Relaxed crystal structures

Ba2Ge2Se5 (Pnma), relaxed in r2SCAN:
{"group": "Pnma", "cell": {"a": 12.753, "b": 9.212, "c": 9.289}, "sites": [["Ba", "8d", 0.1772, 0.0047, 0.1234], ["Ge", "4c", 0.4023, 0.25, 0.3181], ["Ge", "4c", 0.4625, 0.25, 0.9751], ["Se", "4c", 0.005, 0.25, 0.9746], ["Se", "4c", 0.2239, 0.25, 0.3858], ["Se", "4c", 0.2828, 0.25, 0.8824], ["Se", "8d", 0.0596, 0.5449, 0.6741]]}

BaSe (Fm-3m), relaxed in r2SCAN:
{"group": "Fm-3m", "cell": {"a": 6.647}, "sites": [["Ba", "4a", 0, 0, 0], ["Se", "4b", 0.5, 0.5, 0.5]]}

Ba2Ge2Se5 (Pnma), relaxed in r2SCANh:
{"group": "Pnma", "cell": {"a": 12.769, "b": 9.235, "c": 9.269}, "sites": [["Ba", "8d", 0.1772, 0.0049, 0.1238], ["Ge", "4c", 0.4023, 0.25, 0.3184], ["Ge", "4c", 0.4616, 0.25, 0.9758], ["Se", "4c", 0.0049, 0.25, 0.9749], ["Se", "4c", 0.2248, 0.25, 0.3861], ["Se", "4c", 0.2826, 0.25, 0.8834], ["Se", "8d", 0.0601, 0.5464, 0.6746]]}

Ba2As2Se5 (P21), relaxed in r2SCAN:
{"group": "P2_1", "cell": {"a": 9.584, "b": 12.522, "c": 10.174, "beta": 117.43}, "sites": [["Ba", "2a", 0.0767, 0, 0.1412], ["Ba", "2a", 0.1761, 0.6585, 0.3461], ["Ba", "2a", 0.3307, 0.1624, 0.6447], ["Ba", "2a", 0.4156, 0.5076, 0.8399], ["As", "2a", 0.0363, 0.4261, 0.513], ["As", "2a", 0.2194, 0.737, 0.0093], ["As", "2a", 0.2316, 0.852, 0.7507], ["As", "2a", 0.4028, 0.309, 0.2624], ["Se", "2a", 0.0382, 0.2472, 0.0147], ["Se", "2a", 0.0476, 0.6069, 0.6051], ["Se", "2a", 0.1147, 0.3313, 0.738], ["Se", "2a", 0.2172, 0.0183, 0.8602], ["Se", "2a", 0.2594, 0.4114, 0.4744], ["Se", "2a", 0.2986, 0.5583, 0.1016], ["Se", "2a", 0.3367, 0.8927, 0.5719], ["Se", "2a", 0.3714, 0.8316, 0.2368], ["Se", "2a", 0.4369, 0.1347, 0.3671], ["Se", "2a", 0.4955, 0.2797, 0.0753]]}
